Relaxed crystal structures

Ce2ZnAs4 (P-4m2), relaxed in PBE:
{"group": "P-4m2", "cell": {"a": 4.012, "c": 9.837}, "sites": [["Ce", "2g", 0, 0.5, 0.2635], ["Zn", "1a", 0, 0, 0], ["As", "1c", 0.5, 0.5, 0.5], ["As", "1d", 0, 0, 0.5], ["As", "2g", 0, 0.5, 0.8421]]}
